Relaxed structures from a DFT study of these cases:
- an O vacancy with added NH near the interface of amorphous SiO2 on amorphous InGaZnO4 (model 2)
- an O vacancy near the interface of amorphous SiO2 on amorphous InGaZnO4 (model 2)

They can include metastable forms and reference structures, such as a clean host or a free molecule. Learned potentials proposed many of the starting structures, and made any amorphous part.

A periodic cell (Ga20HIn20NO149Si35Zn20, charge +1, net moment 1 μB), relaxed in r2SCAN:
246
Lattice="11 0 0 0 11 0 0 0 26.7144" pbc="T T T"
In 8.365 5.756 0.066
In 10.978 9.049 0.096
Zn 9 1.185 0.237
O 6.962 1.45 0.169
O 3.508 9.058 0.189
O 7.224 3.945 0.549
Zn 10.718 3.53 0.613
O 6.698 6.899 0.746
Zn 5.864 0.151 0.942
O 6.782 9.475 0.92
O 9.702 10.578 1.049
Ga 2.534 10.528 1.131
Zn 2.64 7.564 1.25
O 9.728 7.857 1.346
Zn 2.35 2.564 1.708
O 3.942 6.241 1.692
O 4.222 0.063 1.811
O 9.534 2.422 1.797
O 1.415 9.197 1.839
O 1.012 4.083 2.015
O 9.066 5.341 2.085
O 1.625 0.866 2.197
In 8.451 9.236 2.299
Zn 10.695 6.562 2.351
Zn 10.575 0.762 2.453
In 7.886 3.443 2.589
In 5.709 6.652 2.586
O 1.476 6.844 2.942
O 3.494 3.318 2.998
In 2.822 5.25 3.187
O 6.606 2.022 3.411
O 7.454 7.643 3.465
Ga 4.571 10.263 3.467
O 6.747 5.072 3.641
O 8.965 10.857 3.568
Ga 1.6 8.597 3.651
O 3.51 8.777 3.725
In 0.057 3.62 3.794
Ga 8.485 5.989 3.831
O 6.383 10.19 3.757
Zn 4.805 2.405 4.019
Zn 1.924 0.87 4.297
O 0.141 1.645 4.266
O 9.139 4.058 4.404
O 4.429 6.259 4.413
O 10.061 6.73 4.428
O 3.875 0.622 4.512
Ga 7.32 0.68 4.477
O 0.86 10.024 4.637
O 1.532 4.656 5.078
Zn 6.888 8.663 5.133
Zn 10.089 0.057 5.162
Ga 5.726 5.145 5.325
Ga 3.709 7.72 5.448
O 1.778 7.793 5.541
O 4.571 3.642 5.613
O 8.665 1.302 5.683
O 5.037 9.013 5.961
Ga 2.759 3.635 6.125
In 0.234 6.33 6.129
O 6.635 6.728 6.127
O 8.345 9.556 6.074
O 6.216 0.957 6.225
O 2.33 1.82 6.241
In 9.046 3.269 6.418
O 7.048 4.221 6.39
In 4.329 0.05 6.516
Ga 1.085 9.471 6.477
O 10.973 10.989 6.918
O 3.959 6.679 7.02
O 9.543 5.317 7.117
Zn 7.868 0.387 7.338
Zn 6.137 2.707 7.25
Ga 7.731 5.795 7.319
O 2.684 9.898 7.258
Ga 0.887 1.504 7.405
O 10.879 3.032 7.437
O 10.864 8.326 7.448
Zn 5.554 7.733 7.498
Ga 9.039 8.826 7.582
O 2.796 4.114 7.891
O 8.021 2.28 8.118
O 1.061 6.095 8.178
Ga 2.963 5.96 8.361
O 8.185 7.398 8.356
O 4.43 0.624 8.566
Zn 0.046 4.491 8.726
O 8.365 10.119 8.78
Zn 3.348 2.506 8.852
O 5.394 3.065 8.987
O 5.41 8.753 9.038
O 1.679 1.433 9.066
O 7.188 5.227 9.056
Ga 0.655 7.814 9.23
In 3.528 9.716 9.172
O 2.568 7.745 9.539
Ga 8.597 2.691 9.812
O 4.166 5.756 9.798
Ga 8.709 6.158 9.813
Ga 5.65 4.647 9.916
O 0.495 9.576 10.023
Zn 9.813 10.559 10.041
O 9.966 1.497 10.122
O 9.484 4.371 10.154
O 10.319 7.06 10.226
In 7.007 8.918 10.319
In 5.271 1.331 10.429
Ga 0.693 1.983 10.5
O 3.689 2.646 10.823
O 1.039 3.815 10.786
O 3.487 10.604 11.049
O 7.346 2.133 11.085
Ga 3.701 7.08 11.126
O 7.878 7.1 11.178
O 6.082 10.613 11.303
O 8.712 9.72 11.522
Ga 2.732 3.922 11.639
O 5.907 4.729 11.741
In 1.562 10.114 11.731
O 5.313 7.866 11.846
Zn 10.575 4.657 11.919
O 0.908 1.104 12.082
O 2.987 5.684 12.227
In 9.659 7.932 12.249
O 2.714 8.268 12.268
In 7.605 0.371 12.461
Zn 6.935 3.379 12.658
O 10.795 6.293 12.834
In 6.692 6.397 12.775
In 4.392 9.643 12.755
Zn 1.476 7.043 13.174
O 0.308 9.059 13.284
O 2.592 3.408 13.402
O 6.178 1.838 13.473
O 8.093 4.723 13.509
O 10.349 3.451 13.595
O 8.991 0.714 13.838
O 8.175 7.564 13.829
O 2.443 10.494 13.782
In 0.961 2.088 13.888
O 5.634 10.474 14.165
In 3.465 5.06 14.262
O 5.279 6.213 14.396
Si 1.141 9.852 14.472
Si 9.182 4.088 14.565
Si 5.62 0.988 14.75
O 0.175 0.071 14.984
O 2.181 6.498 15.076
Si 9.531 10.978 15.139
O 4.159 1.515 15.221
O 8.984 9.484 15.327
O 8.305 3.023 15.421
Si 8.179 8.097 15.358
O 4.035 8.238 15.592
O 1.658 2.477 15.726
O 9.86 5.013 15.731
Si 5.305 7.234 15.693
O 1.44 8.91 15.738
O 6.609 8.143 15.788
O 6.606 1.148 16.039
Si 2.532 7.768 16.046
Si 3.181 2.4 16.139
O 3.904 3.97 16.145
O 9.196 0.784 16.488
Si 7.993 1.857 16.491
O 8.87 7.224 16.511
O 5.097 6.222 16.942
Si 9.42 5.822 17.071
Si 4.665 4.742 17.42
O 2.567 7.539 17.628
O 3.193 1.933 17.671
O 5.937 3.902 17.864
O 8.268 5.058 17.916
O 7.981 2.418 18.002
O 10.602 6.143 18.128
O 0.778 0.768 18.411
Si 7.418 3.829 18.525
O 3.638 4.832 18.635
Si 2.047 1.755 18.793
Si 2.584 7.919 19.203
O 9.929 9.741 19.217
O 1.427 3.171 19.258
O 2.976 9.454 19.496
Si 10.864 0.044 19.555
Si 10.874 6.516 19.692
O 1.149 7.496 19.784
O 2.915 1.071 19.983
O 3.679 7.047 19.995
O 7.381 3.861 20.136
Si 3.807 5.451 20.133
O 9.89 1.115 20.314
O 9.69 7.391 20.382
O 0.133 5.119 20.493
Si 9.274 8.959 20.537
H 6.921 8.397 20.554
Si 2.547 10.61 20.561
Si 1.279 3.978 20.654
O 5.276 5.243 20.7
O 0.948 10.543 20.668
N 7.618 9.032 20.914
O 2.668 4.743 21.023
Si 6.501 4.454 21.366
Si 9.37 0.583 21.766
O 1.016 2.856 21.79
O 9.748 9.959 21.789
O 7.754 0.565 21.935
O 3.167 10.485 22.02
O 7.342 5.505 22.233
O 5.864 3.273 22.265
Si 7.216 10.036 22.255
O 5.623 9.902 22.403
O 10.057 1.49 22.911
Si 4.363 10.641 23.07
Si 0.465 2.252 23.174
O 4.821 1.147 23.412
O 9.603 4.988 23.399
O 8.827 7.413 23.396
Si 8.252 5.893 23.512
Si 5.286 2.666 23.626
O 7.837 9.755 23.746
O 1.38 1.215 24.048
O 3.941 3.419 24.2
O 0.45 3.472 24.226
O 0.921 6.01 24.297
Si 8.86 8.682 24.402
O 3.854 9.959 24.438
Si 10.761 4.89 24.494
O 6.439 2.834 24.768
O 3.185 7.376 24.837
O 7.523 5.634 24.905
O 10.288 9.209 24.881
Si 2.026 6.392 25.414
Si 3.976 8.681 25.405
O 5.559 8.338 25.474
Si 1.191 1.277 25.668
Si 3.444 3.551 25.729
O 8.153 8.172 25.809
O 2.726 4.981 25.948
O 10.209 4.908 26.045
O 10.769 1.837 26.212
O 2.362 2.381 26.267
O 1.511 10.825 26.304
Si 6.343 2.91 26.385
O 1.267 7.164 26.62
Si 6.727 8.247 26.555
O 4.738 3.189 26.689

A periodic cell (Ga20HIn20NO149Si35Zn20), relaxed in r2SCAN:
246
Lattice="11 0 0 0 11 0 0 0 26.7144" pbc="T T T"
O 6.973 1.462 0.149
In 8.394 5.802 0.09
In 10.974 9.038 0.058
Zn 9.013 1.163 0.228
O 3.501 9.046 0.169
O 7.234 3.966 0.534
Zn 10.713 3.518 0.61
O 6.695 6.922 0.735
O 6.78 9.499 0.901
Zn 5.884 0.192 0.99
O 9.727 10.548 0.988
Ga 2.525 10.52 1.11
Zn 2.636 7.556 1.242
O 9.707 7.805 1.279
Zn 2.341 2.549 1.72
O 3.942 6.24 1.684
O 4.213 0.054 1.792
O 9.525 2.411 1.784
O 1.413 9.179 1.815
O 1.007 4.074 2.009
O 9.067 5.331 2.092
O 1.608 0.851 2.158
In 8.47 9.234 2.259
Zn 10.549 0.728 2.445
Zn 10.687 6.569 2.353
In 7.879 3.441 2.579
In 5.706 6.662 2.582
O 1.471 6.835 2.937
O 3.52 3.326 2.958
In 2.824 5.243 3.184
O 6.588 2 3.351
O 7.453 7.644 3.45
Ga 4.548 10.264 3.459
O 8.924 10.819 3.536
O 6.736 5.07 3.635
Ga 1.61 8.592 3.638
O 3.516 8.758 3.701
In 0.043 3.612 3.787
Ga 8.475 5.987 3.833
O 6.35 10.192 3.751
Zn 4.803 2.396 4.012
O 0.145 1.642 4.247
Zn 1.903 0.836 4.264
Ga 7.346 0.671 4.424
O 9.13 4.074 4.399
O 4.423 6.26 4.409
O 10.05 6.745 4.421
O 3.845 0.629 4.486
O 0.901 10.019 4.617
Zn 10.071 0.097 5.147
O 1.526 4.643 5.07
Zn 6.87 8.684 5.107
Ga 5.715 5.144 5.323
Ga 3.703 7.718 5.447
O 1.777 7.78 5.538
O 8.617 1.348 5.642
O 4.551 3.646 5.586
O 5.015 9.015 5.957
Ga 2.75 3.62 6.124
In 0.232 6.336 6.112
O 6.637 6.734 6.116
O 8.292 9.573 6.094
O 6.161 0.967 6.223
O 2.347 1.802 6.275
In 9.021 3.25 6.406
O 7.026 4.226 6.4
In 4.287 0.077 6.503
Ga 1.072 9.484 6.459
O 10.966 10.973 6.929
O 3.963 6.674 7.022
O 9.538 5.311 7.116
Zn 7.845 0.39 7.28
Zn 6.136 2.688 7.254
Ga 7.72 5.795 7.316
O 2.675 9.886 7.254
Ga 0.875 1.486 7.408
O 10.874 3.022 7.41
O 10.853 8.32 7.434
Zn 5.555 7.748 7.48
Ga 9.033 8.839 7.57
O 2.791 4.114 7.886
O 8.03 2.272 8.123
O 1.054 6.097 8.171
Ga 2.957 5.952 8.353
O 8.188 7.403 8.352
O 4.409 0.618 8.575
Zn 10.987 4.508 8.659
O 8.357 10.127 8.778
Zn 3.326 2.503 8.853
O 5.389 3.064 8.989
O 5.404 8.732 9.047
O 1.653 1.433 9.08
O 7.177 5.243 9.061
Ga 0.648 7.814 9.214
In 3.528 9.712 9.161
O 2.56 7.746 9.538
Ga 8.59 2.699 9.801
O 4.148 5.748 9.804
Ga 8.701 6.172 9.807
Ga 5.638 4.644 9.908
O 0.488 9.572 10.022
Zn 9.822 10.575 10.006
O 9.483 4.383 10.141
O 9.95 1.508 10.165
O 10.319 7.063 10.228
In 7.027 8.948 10.284
In 5.267 1.34 10.411
Ga 0.683 1.996 10.512
O 3.678 2.636 10.835
O 1.037 3.814 10.827
O 3.484 10.592 11.046
O 7.342 2.154 11.087
Ga 3.688 7.083 11.118
O 7.874 7.124 11.172
O 6.088 10.624 11.298
O 8.725 9.738 11.512
Ga 2.737 3.916 11.648
O 5.895 4.741 11.74
In 1.559 10.116 11.724
Zn 10.576 4.678 11.901
O 5.294 7.863 11.855
O 0.906 1.103 12.091
O 2.976 5.687 12.231
In 9.656 7.948 12.236
O 2.699 8.268 12.268
In 7.632 0.399 12.423
Zn 6.917 3.389 12.655
In 4.394 9.648 12.741
O 10.775 6.301 12.846
In 6.684 6.415 12.759
Zn 1.464 7.044 13.162
O 0.298 9.069 13.286
O 2.604 3.415 13.421
O 6.19 1.832 13.473
O 8.08 4.733 13.512
O 10.341 3.458 13.593
O 8.982 0.719 13.844
O 8.166 7.58 13.825
O 2.442 10.497 13.784
In 0.961 2.102 13.883
O 5.609 10.469 14.178
In 3.47 5.08 14.253
O 5.285 6.221 14.403
Si 1.138 9.859 14.468
Si 9.174 4.093 14.556
Si 5.621 0.986 14.744
O 0.172 0.075 14.99
O 2.177 6.504 15.078
Si 9.53 10.985 15.139
O 4.164 1.533 15.216
O 8.979 9.493 15.339
O 8.296 3.032 15.42
Si 8.176 8.106 15.354
O 4.033 8.243 15.6
O 1.652 2.475 15.73
O 9.856 5.012 15.729
Si 5.305 7.243 15.696
O 1.437 8.917 15.738
O 6.61 8.151 15.8
O 6.603 1.146 16.039
Si 2.527 7.775 16.042
Si 3.18 2.412 16.127
O 3.898 3.985 16.143
O 9.196 0.795 16.489
Si 7.987 1.861 16.485
O 8.872 7.229 16.503
O 5.098 6.232 16.948
Si 9.417 5.826 17.062
Si 4.661 4.751 17.416
O 2.561 7.542 17.627
O 3.2 1.948 17.662
O 5.931 3.909 17.861
O 8.263 5.067 17.912
O 7.974 2.425 17.997
O 10.602 6.144 18.118
O 0.783 0.775 18.395
Si 7.413 3.837 18.519
O 3.635 4.84 18.635
Si 2.049 1.765 18.777
O 1.426 3.18 19.245
Si 2.581 7.924 19.199
O 9.937 9.745 19.195
Si 10.866 0.05 19.537
O 2.974 9.46 19.489
Si 10.871 6.521 19.681
O 1.147 7.501 19.781
O 2.917 1.08 19.966
O 3.676 7.053 19.994
O 7.376 3.87 20.13
Si 3.804 5.457 20.133
O 9.89 1.123 20.29
O 9.683 7.398 20.361
O 0.128 5.124 20.483
H 6.92 8.403 20.529
Si 9.268 8.967 20.513
Si 1.274 3.981 20.645
Si 2.548 10.622 20.55
O 5.27 5.247 20.703
O 0.949 10.556 20.654
N 7.613 9.045 20.881
O 2.662 4.749 21.017
Si 6.493 4.447 21.367
Si 9.365 0.592 21.742
O 1.011 2.855 21.773
O 9.746 9.969 21.759
O 7.749 0.576 21.901
O 3.172 10.503 22.006
O 5.851 3.254 22.244
Si 7.216 10.044 22.226
O 7.327 5.484 22.251
O 5.622 9.905 22.379
O 10.051 1.496 22.888
Si 4.368 10.639 23.061
Si 0.46 2.253 23.162
O 4.836 1.137 23.419
O 9.603 5.004 23.394
O 8.79 7.421 23.365
Si 8.245 5.896 23.521
Si 5.292 2.662 23.622
O 7.846 9.775 23.713
O 1.378 1.217 24.027
O 3.945 3.414 24.186
O 0.443 3.475 24.204
O 0.929 6.003 24.279
Si 8.855 8.688 24.375
O 3.845 9.945 24.413
Si 10.761 4.893 24.49
O 6.453 2.851 24.75
O 3.192 7.366 24.812
O 10.301 9.175 24.83
O 7.543 5.648 24.925
Si 2.034 6.386 25.398
Si 3.974 8.674 25.39
O 5.559 8.344 25.452
Si 1.199 1.274 25.653
Si 3.452 3.545 25.721
O 8.142 8.205 25.783
O 2.734 4.976 25.93
O 10.217 4.907 26.04
O 10.778 1.839 26.192
O 2.373 2.375 26.246
O 1.525 10.816 26.266
Si 6.361 2.926 26.372
Si 6.721 8.27 26.542
O 1.274 7.158 26.597
O 4.753 3.193 26.668

A periodic cell (Ga20HIn20NO149Si35Zn20, charge +2), relaxed in r2SCAN:
246
Lattice="11 0 0 0 11 0 0 0 26.7144" pbc="T T T"
In 8.347 5.746 0.046
In 10.998 9.066 0.107
Zn 9.011 1.192 0.245
O 6.971 1.448 0.189
O 3.527 9.066 0.198
O 7.232 3.944 0.542
Zn 10.715 3.546 0.622
O 6.685 6.89 0.733
O 6.819 9.477 0.901
Zn 5.883 0.144 0.974
Ga 2.552 10.539 1.144
O 9.735 10.593 1.052
Zn 2.647 7.582 1.264
O 9.741 7.882 1.353
Zn 2.345 2.566 1.715
O 3.937 6.247 1.689
O 4.233 0.069 1.827
O 9.538 2.431 1.804
O 1.436 9.205 1.845
O 1.015 4.086 2.019
O 9.068 5.354 2.068
O 1.628 0.869 2.215
In 8.459 9.244 2.31
Zn 10.691 6.574 2.352
Zn 10.553 0.756 2.481
In 7.882 3.446 2.592
In 5.707 6.653 2.586
O 1.479 6.855 2.931
O 3.505 3.322 2.986
In 2.818 5.251 3.186
O 6.602 2.021 3.406
O 7.452 7.643 3.458
Ga 4.573 10.259 3.484
O 6.746 5.072 3.635
O 8.961 10.858 3.564
Ga 1.609 8.602 3.663
O 3.521 8.767 3.722
In 0.052 3.621 3.796
Ga 8.484 5.993 3.823
O 6.387 10.194 3.757
Zn 4.801 2.395 4.019
Zn 1.917 0.869 4.325
O 0.128 1.637 4.252
O 9.135 4.07 4.396
O 4.426 6.252 4.411
O 10.063 6.735 4.418
O 3.871 0.618 4.524
Ga 7.331 0.687 4.475
O 0.88 10.03 4.644
O 1.53 4.66 5.066
Zn 6.895 8.663 5.13
Zn 10.067 0.034 5.186
Ga 5.724 5.143 5.322
Ga 3.712 7.711 5.449
O 1.781 7.788 5.541
O 4.567 3.637 5.608
O 8.657 1.32 5.688
O 5.042 9.005 5.956
Ga 2.754 3.637 6.115
In 0.228 6.339 6.128
O 6.637 6.733 6.121
O 8.362 9.554 6.061
O 6.21 0.955 6.229
O 2.295 1.829 6.215
In 9.031 3.273 6.413
O 7.038 4.225 6.393
In 4.345 0.03 6.524
Ga 1.09 9.475 6.483
O 10.976 10.982 6.936
O 3.964 6.67 7.021
O 9.536 5.323 7.114
Zn 6.128 2.704 7.244
Zn 7.875 0.403 7.336
Ga 7.724 5.801 7.32
O 2.693 9.891 7.259
Ga 0.871 1.511 7.404
O 10.861 3.034 7.435
O 10.866 8.322 7.447
Zn 5.554 7.732 7.498
Ga 9.043 8.829 7.58
O 2.791 4.105 7.884
O 8 2.292 8.126
O 1.059 6.091 8.175
Ga 2.958 5.954 8.357
O 8.181 7.405 8.36
O 4.42 0.629 8.572
Zn 0.024 4.499 8.713
O 8.366 10.126 8.77
Zn 3.355 2.509 8.852
O 5.377 3.068 8.981
O 5.409 8.764 9.03
O 1.682 1.453 9.059
O 7.177 5.235 9.057
Ga 0.655 7.813 9.231
In 3.52 9.713 9.178
O 2.567 7.742 9.538
Ga 8.593 2.694 9.813
O 4.149 5.743 9.803
Ga 8.703 6.161 9.815
Ga 5.642 4.65 9.917
O 0.504 9.577 10.021
Zn 9.823 10.56 10.025
O 9.963 1.499 10.117
O 9.479 4.375 10.151
O 10.318 7.06 10.228
In 7.012 8.918 10.307
In 5.263 1.314 10.44
Ga 0.69 1.988 10.496
O 3.693 2.65 10.823
O 1.039 3.815 10.791
O 7.336 2.131 11.079
Ga 3.692 7.076 11.124
O 3.49 10.61 11.051
O 7.874 7.103 11.181
O 6.089 10.601 11.31
O 8.723 9.721 11.51
Ga 2.729 3.926 11.64
O 5.891 4.728 11.743
In 1.563 10.113 11.738
O 5.305 7.856 11.84
Zn 10.574 4.658 11.909
O 0.906 1.102 12.075
O 2.974 5.687 12.232
In 9.653 7.935 12.248
O 2.711 8.271 12.266
In 7.625 0.376 12.442
Zn 6.909 3.371 12.655
In 4.397 9.637 12.749
O 10.79 6.292 12.83
In 6.681 6.397 12.772
Zn 1.468 7.053 13.175
O 0.309 9.047 13.298
O 2.596 3.406 13.404
O 6.182 1.812 13.463
O 8.077 4.713 13.501
O 10.343 3.443 13.581
O 8.993 0.713 13.838
O 8.169 7.556 13.831
O 2.439 10.492 13.786
In 0.96 2.084 13.88
O 5.613 10.454 14.182
In 3.458 5.068 14.259
O 5.271 6.22 14.405
Si 9.169 4.069 14.543
Si 1.141 9.85 14.48
Si 5.615 0.974 14.744
O 0.174 0.068 14.988
O 2.173 6.504 15.082
Si 9.531 10.974 15.136
O 4.16 1.529 15.205
O 8.982 9.481 15.325
O 8.299 3.011 15.413
Si 8.175 8.097 15.354
O 4.032 8.237 15.632
O 1.648 2.473 15.723
O 9.847 4.999 15.713
Si 5.302 7.232 15.708
O 6.612 8.133 15.804
O 1.442 8.918 15.758
O 6.598 1.137 16.036
Si 3.175 2.4 16.122
Si 2.525 7.767 16.057
O 3.88 3.977 16.152
O 9.192 0.772 16.491
Si 7.986 1.842 16.48
O 8.885 7.229 16.508
Si 9.39 5.805 17.035
O 5.095 6.216 16.955
Si 4.654 4.737 17.42
O 2.533 7.513 17.645
O 3.194 1.916 17.653
O 5.922 3.88 17.848
O 8.249 5.06 17.906
O 7.982 2.412 17.992
O 10.579 6.108 18.116
O 0.772 0.754 18.409
Si 7.401 3.817 18.501
O 3.647 4.829 18.656
Si 2.057 1.734 18.774
Si 2.554 7.924 19.207
O 1.432 3.15 19.251
O 9.944 9.701 19.253
O 2.968 9.447 19.502
Si 10.876 0.044 19.565
Si 10.948 6.439 19.637
O 1.06 7.572 19.758
O 2.921 1.062 19.972
O 7.374 3.866 20.114
O 3.564 7.017 20.055
Si 3.813 5.437 20.156
O 9.879 1.086 20.328
O 9.672 7.321 20.44
O 0.19 5.101 20.495
Si 9.249 9.057 20.589
Si 2.56 10.609 20.569
Si 1.325 3.92 20.665
O 5.294 5.292 20.712
O 0.957 10.54 20.67
H 8.951 6.822 20.883
O 2.71 4.668 21.049
N 7.66 8.892 21.043
Si 6.529 4.493 21.349
Si 9.371 0.593 21.802
O 1.011 2.811 21.787
O 9.838 9.969 21.841
O 7.759 0.523 21.939
O 3.155 10.489 22.035
O 7.473 5.551 22.125
O 5.914 3.354 22.305
Si 7.197 9.991 22.27
O 5.607 9.92 22.409
O 10.042 1.519 22.934
Si 4.359 10.673 23.076
Si 0.471 2.25 23.197
O 4.813 1.193 23.35
O 9.639 4.984 23.387
O 8.877 7.401 23.386
Si 8.283 5.881 23.501
Si 5.298 2.696 23.63
O 7.832 9.72 23.758
O 1.375 1.206 24.061
O 3.956 3.445 24.208
O 0.493 3.49 24.219
O 0.936 6.031 24.299
Si 8.874 8.665 24.415
Si 10.789 4.901 24.499
O 3.874 10.009 24.461
O 6.445 2.808 24.78
O 3.193 7.411 24.829
O 7.514 5.603 24.858
O 10.287 9.217 24.893
Si 2.044 6.419 25.416
Si 3.991 8.709 25.407
O 5.574 8.36 25.465
Si 1.2 1.29 25.685
Si 3.454 3.571 25.738
O 8.161 8.11 25.798
O 2.741 5.005 25.948
O 10.208 4.916 26.036
O 10.775 1.858 26.21
O 2.368 2.4 26.27
O 1.525 10.841 26.321
Si 6.346 2.899 26.396
O 1.281 7.187 26.619
Si 6.735 8.243 26.551
O 4.745 3.198 26.696

A periodic cell (Ga20HIn20NO149Si35Zn20, charge +2), relaxed in r2SCAN:
246
Lattice="11 0 0 0 11 0 0 0 26.7144" pbc="T T T"
In 8.359 5.731 0.059
In 10.998 9.039 0.102
Zn 9.015 1.173 0.241
O 6.98 1.434 0.181
O 3.524 9.032 0.208
Zn 10.725 3.521 0.615
O 7.232 3.927 0.554
O 6.702 6.883 0.756
O 6.8 9.463 0.929
Zn 5.878 0.139 0.956
Ga 2.555 10.512 1.141
O 9.736 10.575 1.068
Zn 2.645 7.556 1.269
O 9.747 7.87 1.369
Zn 2.347 2.539 1.707
O 3.938 6.224 1.697
O 4.235 0.048 1.826
O 9.546 2.412 1.814
O 1.437 9.183 1.852
O 1.023 4.062 2.024
O 9.078 5.337 2.083
O 1.631 0.841 2.226
In 8.451 9.224 2.318
Zn 10.698 6.556 2.358
Zn 10.552 0.735 2.488
In 7.884 3.427 2.593
In 5.712 6.633 2.592
O 1.487 6.836 2.935
O 3.5 3.288 2.992
In 2.82 5.221 3.188
O 6.607 2.004 3.417
O 7.457 7.624 3.474
Ga 4.583 10.241 3.482
O 6.751 5.053 3.641
O 8.972 10.839 3.573
Ga 1.617 8.585 3.671
O 3.529 8.748 3.727
In 0.049 3.599 3.792
Ga 8.491 5.974 3.833
O 6.395 10.175 3.776
Zn 4.803 2.372 4.024
O 0.129 1.611 4.25
Zn 1.923 0.851 4.334
O 9.137 4.047 4.405
O 4.429 6.228 4.415
O 10.072 6.713 4.426
O 3.877 0.594 4.531
Ga 7.334 0.672 4.488
O 0.886 10.01 4.654
O 1.532 4.639 5.067
Zn 6.903 8.642 5.143
Zn 10.067 0.001 5.199
Ga 5.73 5.122 5.327
Ga 3.719 7.688 5.453
O 1.789 7.768 5.547
O 4.57 3.615 5.612
O 8.666 1.297 5.701
O 5.048 8.981 5.965
Ga 2.756 3.62 6.117
In 0.233 6.316 6.139
O 6.64 6.713 6.128
O 8.38 9.532 6.066
O 6.219 0.936 6.239
O 2.29 1.813 6.21
In 9.037 3.257 6.423
O 7.042 4.206 6.399
In 4.358 0.002 6.531
Ga 1.1 9.453 6.492
O 10.984 10.964 6.941
O 3.969 6.647 7.026
O 9.54 5.304 7.117
Zn 6.133 2.687 7.25
Ga 7.731 5.783 7.325
O 2.701 9.876 7.269
Zn 7.883 0.387 7.352
Ga 0.874 1.495 7.41
O 10.865 3.018 7.448
Zn 5.557 7.707 7.509
O 10.877 8.303 7.456
Ga 9.053 8.811 7.593
O 2.796 4.085 7.887
O 7.998 2.276 8.138
O 1.064 6.068 8.185
Ga 2.963 5.937 8.366
O 8.191 7.385 8.366
O 4.429 0.617 8.579
Zn 0.043 4.472 8.742
O 8.371 10.108 8.778
Zn 3.367 2.489 8.854
O 5.378 3.056 8.985
O 5.415 8.75 9.033
O 1.694 1.439 9.06
O 7.182 5.217 9.06
Ga 0.662 7.797 9.242
In 3.527 9.697 9.19
O 2.572 7.726 9.542
Ga 8.594 2.671 9.829
O 4.156 5.729 9.809
Ga 8.707 6.14 9.825
Ga 5.651 4.638 9.927
O 0.5 9.561 10.031
Zn 9.814 10.544 10.05
O 9.975 1.483 10.107
O 9.479 4.354 10.166
O 10.322 7.043 10.234
In 7.005 8.896 10.328
In 5.272 1.302 10.455
Ga 0.699 1.969 10.5
O 3.698 2.639 10.821
O 1.04 3.801 10.784
O 7.338 2.107 11.092
Ga 3.702 7.058 11.137
O 3.492 10.593 11.061
O 7.88 7.084 11.187
O 6.083 10.583 11.315
O 8.713 9.706 11.523
Ga 2.731 3.914 11.642
O 5.911 4.71 11.747
In 1.564 10.098 11.743
O 5.314 7.845 11.848
Zn 10.566 4.619 11.93
O 0.911 1.089 12.08
O 2.986 5.669 12.241
In 9.656 7.927 12.259
O 2.716 8.253 12.269
In 7.592 0.341 12.49
Zn 6.937 3.359 12.67
O 10.814 6.28 12.8
In 6.697 6.376 12.787
In 4.393 9.618 12.774
Zn 1.486 7.033 13.196
O 0.316 9.029 13.295
O 2.602 3.381 13.398
O 6.169 1.822 13.478
O 8.106 4.704 13.502
O 10.36 3.44 13.604
O 9.004 0.706 13.834
O 8.19 7.536 13.837
O 2.445 10.474 13.786
In 0.966 2.064 13.893
O 5.65 10.458 14.166
In 3.468 5.033 14.276
O 5.282 6.188 14.4
Si 1.145 9.832 14.483
Si 9.185 4.071 14.571
Si 5.621 0.972 14.761
O 0.179 0.053 14.984
O 2.182 6.482 15.077
Si 9.534 10.967 15.139
O 4.157 1.487 15.232
O 8.978 9.475 15.315
O 8.307 3.005 15.42
Si 8.187 8.08 15.364
O 4.04 8.215 15.592
O 1.663 2.468 15.726
O 9.857 5.005 15.732
Si 5.31 7.208 15.699
O 1.448 8.892 15.749
O 6.616 8.116 15.788
O 6.61 1.134 16.044
Si 3.183 2.378 16.149
Si 2.538 7.749 16.055
O 3.907 3.947 16.153
O 9.201 0.769 16.489
Si 7.998 1.843 16.497
O 8.891 7.223 16.52
O 5.099 6.198 16.947
Si 9.418 5.81 17.078
Si 4.667 4.72 17.431
O 2.575 7.515 17.635
O 3.19 1.912 17.68
O 5.935 3.874 17.874
O 8.253 5.05 17.907
O 7.992 2.407 18.005
O 10.596 6.115 18.143
O 0.776 0.752 18.419
Si 7.419 3.815 18.528
O 3.637 4.813 18.643
Si 2.047 1.736 18.805
Si 2.587 7.897 19.21
O 9.92 9.728 19.233
O 1.427 3.152 19.27
O 2.979 9.433 19.502
Si 10.867 0.029 19.563
Si 10.878 6.493 19.702
O 1.147 7.482 19.784
O 2.912 1.05 19.995
O 3.677 7.025 20.008
O 7.39 3.846 20.139
Si 3.809 5.43 20.142
O 9.896 1.095 20.332
O 9.694 7.372 20.398
O 0.139 5.102 20.51
H 6.933 8.361 20.592
Si 9.295 8.939 20.555
Si 2.549 10.586 20.569
Si 1.284 3.958 20.666
O 5.281 5.225 20.704
O 0.948 10.514 20.673
N 7.627 9.004 20.947
O 2.675 4.718 21.036
Si 6.508 4.438 21.368
Si 9.381 0.563 21.783
O 1.016 2.836 21.803
O 9.756 9.935 21.81
O 7.761 0.539 21.941
O 3.168 10.459 22.03
O 7.352 5.495 22.227
O 5.876 3.261 22.275
Si 7.215 10.023 22.289
O 5.625 9.882 22.424
O 10.062 1.468 22.932
Si 4.359 10.626 23.082
Si 0.47 2.236 23.187
O 4.822 1.132 23.413
O 9.611 4.98 23.406
O 8.826 7.403 23.404
Si 8.256 5.877 23.51
Si 5.291 2.651 23.631
O 7.843 9.742 23.773
O 1.388 1.2 24.062
O 3.949 3.403 24.212
O 0.453 3.456 24.24
O 0.931 5.996 24.311
Si 8.868 8.663 24.418
Si 10.769 4.878 24.501
O 3.857 9.947 24.456
O 6.446 2.808 24.775
O 7.519 5.617 24.899
O 3.2 7.357 24.853
O 10.296 9.197 24.893
Si 2.037 6.376 25.427
Si 3.989 8.663 25.415
O 5.575 8.333 25.484
Si 1.202 1.264 25.68
Si 3.455 3.537 25.741
O 8.169 8.145 25.826
O 2.733 4.964 25.965
O 10.212 4.897 26.053
O 10.782 1.823 26.23
O 2.373 2.365 26.286
O 1.526 10.813 26.322
Si 6.351 2.889 26.39
O 1.278 7.154 26.632
Si 6.739 8.233 26.567
O 4.749 3.171 26.701
